Relaxed structures: Imma Zn2SnO4(001) [spinel (100)] on I-42d MgGeAs2(001)

1 cell of Zn2SnO4(001) on 1 of MgGeAs2(001), with [010] along [100]; the film is strained by −0.7% and −4.7% in the plane and +3.3% along its normal. The learned potential PET-MAD placed the film on the substrate, for up to three pairs of terminations. DFT then relaxed up to 6 Å on each side of the interface, with the rest of the substrate held and the rest of the film rigid, and the same atoms of each slab alone.

The interface (16 As, 8 Ge, 8 Mg, 48 O, 12 Sn and 24 Zn atoms), relaxed in r2SCAN+rVV10:
116
Lattice="5.9442 0 0 0 5.9442 0 0 0 61.44" pbc="T T F"
As 3.683 4.065 6.545
Mg 5.734 3.307 7.888
Ge 3.319 5.505 8.254
As 4.549 1.358 9.328
As 1.437 4.604 9.437
Ge 0.002 0.025 10.839
Mg 2.975 2.927 10.766
As 1.339 1.486 12.194
As 4.605 4.458 12.194
Mg 2.972 0 13.578
Ge 0 2.972 13.578
As 4.458 1.633 14.962
As 1.486 4.311 14.962
Mg 0 0 16.346
Ge 2.972 2.972 16.346
As 1.633 1.486 17.73
As 4.311 4.458 17.73
Ge 2.972 0 19.113
Mg 0 2.972 19.113
As 4.458 1.339 20.497
As 1.486 4.605 20.497
Ge 0 0 21.881
Mg 2.972 2.972 21.881
As 1.4 1.443 23.267
As 4.603 4.445 23.262
Ge 0.07 2.993 24.592
Mg 2.854 5.771 24.741
As 4.451 1.616 25.825
As 1.228 4.307 26.317
Ge 3.018 2.912 27.28
Mg 5.558 0.677 27.938
As 2.4 0.721 28.336
Zn 3.681 4.192 29.218
O 5.404 1.212 29.871
O 2.25 1.29 30.167
Zn 0.751 2.683 30.218
Zn 0.791 5.757 30.345
O 2.098 4.206 30.427
O 5.283 4.212 30.378
Zn 3.917 1.236 31.165
O 0.757 2.753 32.415
Sn 5.226 4.194 32.448
O 0.766 5.629 32.441
O 3.758 2.757 32.475
Sn 2.26 4.179 32.46
O 3.75 5.625 32.462
Zn 0.778 1.231 33.718
O 2.343 4.19 34.496
O 5.153 4.196 34.497
Zn 3.755 2.71 34.693
Zn 3.75 5.683 34.679
O 2.348 1.222 34.869
O 5.152 1.222 34.87
Zn 0.774 4.194 35.665
Sn 2.261 1.22 36.916
Sn 5.233 1.22 36.916
O 0.774 2.651 36.943
O 3.746 2.652 36.887
O 0.776 5.731 36.947
O 3.747 5.732 36.887
Zn 3.748 4.193 38.167
O 2.18 1.22 38.97
O 5.313 1.218 38.97
Zn 0.774 2.704 39.154
Zn 0.775 5.676 39.151
O 2.18 4.19 39.335
O 5.313 4.189 39.336
Zn 3.746 1.222 40.138
O 0.775 2.76 41.36
O 3.748 2.759 41.42
Sn 2.261 4.192 41.389
Sn 5.233 4.193 41.389
O 0.774 5.624 41.36
O 3.746 5.624 41.416
Zn 0.776 1.221 42.641
O 2.341 4.19 43.443
O 5.152 4.192 43.443
Zn 3.747 2.704 43.624
Zn 3.746 5.676 43.627
O 2.341 1.217 43.809
O 5.152 1.218 43.808
Zn 0.774 4.194 44.611
O 3.746 2.652 45.833
O 3.747 5.732 45.833
Sn 2.261 1.22 45.862
Sn 5.233 1.22 45.862
O 0.774 2.651 45.889
O 0.776 5.731 45.893
Zn 3.748 4.193 47.114
O 2.18 1.22 47.916
O 5.313 1.218 47.916
Zn 0.774 2.704 48.1
Zn 0.775 5.676 48.097
O 2.18 4.19 48.281
O 5.313 4.189 48.282
Zn 3.746 1.222 49.084
O 0.775 2.767 50.269
Sn 2.261 4.191 50.335
Sn 5.234 4.192 50.337
O 0.776 5.618 50.266
O 3.748 2.764 50.369
O 3.747 5.618 50.367
Zn 0.776 1.22 51.503
O 2.314 4.191 52.403
O 5.177 4.191 52.404
O 2.343 1.218 52.63
O 5.15 1.22 52.627
Zn 3.747 2.735 52.58
Zn 3.746 5.649 52.579
Zn 0.774 4.191 53.661
Sn 2.258 1.22 54.643
Sn 5.237 1.218 54.641
O 3.749 2.573 54.79
O 3.746 5.811 54.79
O 0.775 2.586 54.89
O 0.777 5.797 54.889

The strained slab of Imma Zn2SnO4(001) [spinel (100)] alone (48 O, 12 Sn and 24 Zn atoms), relaxed in r2SCAN+rVV10:
84
Lattice="5.9442 0 0 0 5.9442 0 0 0 38.4" pbc="T T F"
O 2.535 1.757 6.687
Zn 3.638 3.293 6.677
O 5.447 1.101 6.853
Zn 0.682 5.643 7.001
Zn 0.799 2.49 7.137
O 5.317 4.009 7.209
O 2.146 4.459 7.255
Zn 3.811 0.945 7.878
O 0.798 2.745 9.279
O 3.712 2.782 9.276
Sn 5.231 4.14 9.309
Sn 2.239 4.225 9.314
O 0.727 5.608 9.297
O 3.769 5.606 9.333
Zn 0.762 1.203 10.563
O 2.336 4.195 11.356
O 5.142 4.158 11.355
Zn 3.723 2.684 11.508
Zn 3.754 5.657 11.553
O 2.335 1.206 11.718
O 5.138 1.208 11.72
Zn 0.765 4.193 12.515
O 3.737 2.651 13.737
O 3.739 5.731 13.737
Sn 2.252 1.22 13.766
Sn 5.224 1.219 13.767
O 0.765 2.651 13.793
O 0.767 5.73 13.797
Zn 3.739 4.192 15.018
O 2.171 1.219 15.82
O 5.304 1.217 15.82
Zn 0.765 2.704 16.005
Zn 0.766 5.676 16.002
O 2.171 4.189 16.185
O 5.304 4.189 16.186
Zn 3.737 1.221 16.988
O 0.766 2.759 18.21
Sn 2.252 4.191 18.239
Sn 5.224 4.192 18.239
O 0.765 5.623 18.21
O 3.739 2.758 18.27
O 3.737 5.623 18.266
Zn 0.767 1.22 19.491
O 2.332 4.189 20.293
O 5.143 4.191 20.293
Zn 3.738 2.703 20.475
Zn 3.738 5.676 20.478
O 2.332 1.216 20.659
O 5.144 1.217 20.658
Zn 0.765 4.193 21.461
Sn 2.252 1.22 22.712
Sn 5.224 1.219 22.712
O 0.765 2.651 22.739
O 3.737 2.651 22.683
O 0.767 5.73 22.743
O 3.739 5.731 22.683
Zn 3.739 4.192 23.964
O 2.171 1.219 24.766
O 5.304 1.217 24.766
Zn 0.766 5.676 24.948
Zn 0.765 2.704 24.951
O 2.171 4.189 25.131
O 5.304 4.189 25.132
Zn 3.737 1.221 25.934
O 0.766 2.766 27.119
O 0.767 5.617 27.116
O 3.739 2.763 27.219
Sn 2.253 4.19 27.185
Sn 5.225 4.192 27.187
O 3.738 5.617 27.217
Zn 0.767 1.219 28.353
O 2.306 4.19 29.253
O 5.168 4.191 29.254
Zn 3.738 2.734 29.43
Zn 3.738 5.648 29.429
O 2.334 1.218 29.48
O 5.141 1.219 29.477
Zn 0.766 4.19 30.511
Sn 2.25 1.219 31.494
Sn 5.229 1.218 31.491
O 3.74 2.572 31.64
O 3.737 5.81 31.64
O 0.766 2.585 31.74
O 0.768 5.796 31.739

The interface (16 As, 8 Ge, 8 Mg, 48 O, 12 Sn and 24 Zn atoms), relaxed in r2SCAN+rVV10:
116
Lattice="5.9442 0 0 0 5.9442 0 0 0 61.44" pbc="T T F"
As 3.683 4.065 6.583
Mg 5.734 3.307 7.927
Ge 3.319 5.505 8.293
As 4.549 1.358 9.367
As 1.437 4.604 9.476
Mg 2.975 2.927 10.805
Ge 0.002 0.025 10.878
As 1.339 1.486 12.233
As 4.605 4.458 12.233
Mg 2.972 0 13.617
Ge 0 2.972 13.617
As 4.458 1.633 15.001
As 1.486 4.311 15.001
Mg 0 0 16.385
Ge 2.972 2.972 16.385
As 1.633 1.486 17.768
As 4.311 4.458 17.768
Ge 2.972 0 19.152
Mg 0 2.972 19.152
As 4.458 1.339 20.536
As 1.486 4.605 20.536
Ge 0 0 21.92
Mg 2.972 2.972 21.92
As 1.367 1.492 23.297
As 4.579 4.459 23.296
Ge 5.916 2.957 24.644
Mg 2.989 0.031 24.732
As 4.677 1.488 26.095
As 1.372 4.374 26.158
Ge 2.99 2.845 27.127
As 1.611 1.043 28.04
Mg 0.456 4.673 28.685
Sn 3.37 0.225 29.783
Sn 3.375 3.174 29.776
O 4.796 4.689 29.759
O 4.781 1.689 29.867
O 1.763 1.784 29.928
O 1.917 4.641 29.987
Zn 0.254 1.705 31.214
O 3.355 0.145 31.844
O 3.384 3.26 31.849
Zn 1.873 4.663 32.067
Zn 4.799 4.679 32.128
O 0.361 0.111 32.3
O 0.363 3.293 32.306
Zn 3.355 1.705 33.035
Sn 0.386 0.216 34.334
O 1.819 1.704 34.345
Sn 0.384 3.192 34.337
O 1.819 4.676 34.297
O 4.89 4.677 34.31
O 4.893 1.703 34.354
Zn 3.355 4.677 35.577
O 0.379 0.298 36.379
O 0.382 3.109 36.379
Zn 1.866 1.703 36.563
Zn 4.838 1.704 36.56
O 3.351 0.298 36.745
O 3.352 3.11 36.744
Zn 0.384 4.675 37.547
Sn 3.354 0.218 38.797
O 1.921 1.704 38.769
O 4.786 1.703 38.769
Sn 3.354 3.19 38.798
O 1.921 4.677 38.829
O 4.785 4.675 38.825
Zn 0.383 1.705 40.049
O 3.354 0.137 40.852
O 3.352 3.27 40.852
Zn 1.866 4.676 41.033
Zn 4.838 4.676 41.036
O 0.379 0.137 41.217
O 0.379 3.27 41.218
Zn 3.356 1.703 42.02
O 1.814 4.675 43.242
O 4.893 4.676 43.242
Sn 0.382 0.218 43.271
O 1.813 1.703 43.297
O 4.893 1.705 43.302
Sn 0.382 3.19 43.271
Zn 3.355 4.677 44.522
O 0.379 0.298 45.325
O 0.382 3.109 45.325
Zn 1.866 1.703 45.509
Zn 4.838 1.704 45.506
O 3.351 0.298 45.69
O 3.352 3.11 45.69
Zn 0.384 4.675 46.493
Sn 3.354 0.218 47.743
O 1.921 1.704 47.715
O 4.786 1.703 47.714
Sn 3.354 3.19 47.744
O 1.921 4.677 47.775
O 4.785 4.675 47.771
Zn 0.383 1.705 48.995
O 3.354 0.137 49.798
O 3.352 3.27 49.798
Zn 1.866 4.676 49.979
Zn 4.838 4.676 49.982
O 0.381 0.131 50.142
O 0.38 3.276 50.143
Zn 3.352 1.704 50.953
Sn 0.38 0.235 52.189
O 1.805 1.704 52.216
O 4.899 1.704 52.213
Sn 0.381 3.174 52.19
O 1.778 4.677 52.233
O 4.926 4.676 52.237
Zn 3.344 4.678 53.612
O 0.377 0.431 54.316
O 0.378 2.977 54.317
Zn 2.042 1.704 54.448
Zn 4.658 1.703 54.438
O 3.352 0.298 54.65
O 3.353 3.109 54.644
Zn 0.34 4.676 54.87

The strained slab of Imma Zn2SnO4(001) [spinel (100)] alone (48 O, 12 Sn and 24 Zn atoms), relaxed in r2SCAN+rVV10:
84
Lattice="5.9442 0 0 0 5.9442 0 0 0 38.4" pbc="T T F"
O 1.987 1.725 6.661
O 4.721 1.725 6.661
O 2.004 4.697 6.739
O 4.704 4.697 6.739
Sn 3.354 0.242 6.892
Sn 3.354 3.207 6.892
Zn 0.382 1.725 7.898
O 3.354 0.159 8.902
O 3.354 3.291 8.902
Zn 1.84 4.697 8.971
Zn 4.868 4.697 8.971
O 0.382 0.182 9.145
O 0.382 3.267 9.145
Zn 3.354 1.725 10.044
Sn 0.382 0.239 11.21
Sn 0.383 3.212 11.21
O 1.808 4.698 11.174
O 4.901 4.697 11.174
O 1.804 1.725 11.267
O 4.905 1.725 11.267
Zn 3.355 4.699 12.457
O 0.38 0.32 13.26
O 0.382 3.131 13.26
Zn 1.867 1.726 13.444
Zn 4.839 1.726 13.441
O 3.352 0.32 13.625
O 3.352 3.132 13.625
Zn 0.384 4.697 14.428
O 1.922 1.726 15.65
O 4.786 1.725 15.649
Sn 3.355 0.24 15.678
Sn 3.354 3.212 15.679
O 1.921 4.699 15.71
O 4.786 4.697 15.706
Zn 0.383 1.727 16.93
O 3.355 0.159 17.733
O 3.352 3.292 17.733
Zn 1.867 4.698 17.914
Zn 4.839 4.698 17.917
O 0.38 0.16 18.098
O 0.38 3.292 18.098
Zn 3.356 1.725 18.901
O 1.814 4.697 20.122
O 4.894 4.699 20.123
Sn 0.382 0.24 20.152
O 1.814 1.725 20.178
O 4.894 1.727 20.183
Sn 0.383 3.212 20.151
Zn 3.355 4.699 21.403
O 0.38 0.32 22.206
O 0.382 3.131 22.206
Zn 1.867 1.726 22.39
Zn 4.839 1.726 22.387
O 3.352 0.32 22.571
O 3.352 3.132 22.571
Zn 0.384 4.697 23.374
Sn 3.355 0.24 24.624
O 1.922 1.726 24.596
O 4.786 1.725 24.595
Sn 3.354 3.212 24.625
O 1.921 4.699 24.655
O 4.786 4.697 24.651
Zn 0.383 1.727 25.876
O 3.355 0.159 26.679
O 3.352 3.292 26.679
Zn 1.867 4.698 26.86
Zn 4.839 4.698 26.863
O 0.381 0.153 27.023
O 0.38 3.298 27.024
Zn 3.353 1.726 27.834
Sn 0.381 0.257 29.069
O 1.806 1.726 29.097
O 4.9 1.726 29.094
Sn 0.381 3.196 29.071
O 1.778 4.699 29.114
O 4.927 4.698 29.117
Zn 3.345 4.7 30.493
O 0.378 0.454 31.197
O 0.379 2.999 31.198
Zn 2.042 1.726 31.328
Zn 4.659 1.725 31.318
O 3.352 0.32 31.53
O 3.354 3.131 31.525
Zn 0.34 4.698 31.751
